Relaxed crystal structures

LaGaSe2 (Pm), relaxed in r2SCAN:
{"group": "Pm", "cell": {"a": 4.238, "b": 4.265, "c": 5.885, "beta": 110.04}, "sites": [["La", "1a", 0, 0, 0], ["Ga", "1b", 0.3277, 0.5, 0.4149], ["Se", "1a", 0.712, 0, 0.4218], ["Se", "1b", 0.4381, 0.5, 0.8571]]}

InTe3 (P21/m), relaxed in r2SCAN:
{"group": "P2_1/m", "cell": {"a": 4.348, "b": 4.449, "c": 13.25, "beta": 97.94}, "sites": [["In", "2e", 0.1987, 0.25, 0.3818], ["Te", "2e", 0.1071, 0.25, 0.1563], ["Te", "2e", 0.2948, 0.25, 0.6043], ["Te", "2e", 0.3996, 0.25, 0.8603]]}

InTe3 (Im-3), relaxed in r2SCAN:
{"group": "Im-3", "cell": {"a": 10.724}, "sites": [["In", "8c", 0.25, 0.25, 0.25], ["Te", "24g", 0, 0.3368, 0.126]]}

InTe3 (P1), relaxed in r2SCAN:
{"group": "P1", "cell": {"a": 4.387, "b": 8.01, "c": 10.088, "alpha": 68.32, "beta": 78.88, "gamma": 74.83}, "sites": [["In", "1a", 0, 0, 0], ["In", "1a", 0.4664, 0.732, 0.3738], ["Te", "1a", 0.0732, 0.653, 0.2144], ["Te", "1a", 0.1233, 0.0249, 0.7143], ["Te", "1a", 0.4067, 0.4962, 0.6564], ["Te", "1a", 0.3272, 0.104, 0.3394], ["Te", "1a", 0.3778, 0.2159, 0.0441], ["Te", "1a", 0.8294, 0.7451, 0.7097]]}

LaGaSe2 (P21/m), relaxed in r2SCAN:
{"group": "P2_1/m", "cell": {"a": 4.236, "b": 4.254, "c": 11.114, "beta": 91.36}, "sites": [["La", "2e", 0.2379, 0.25, 0.3276], ["Ga", "2e", 0.6607, 0.25, 0.8847], ["Se", "2e", 0.2549, 0.25, 0.6066], ["Se", "2e", 0.7374, 0.25, 0.1119]]}
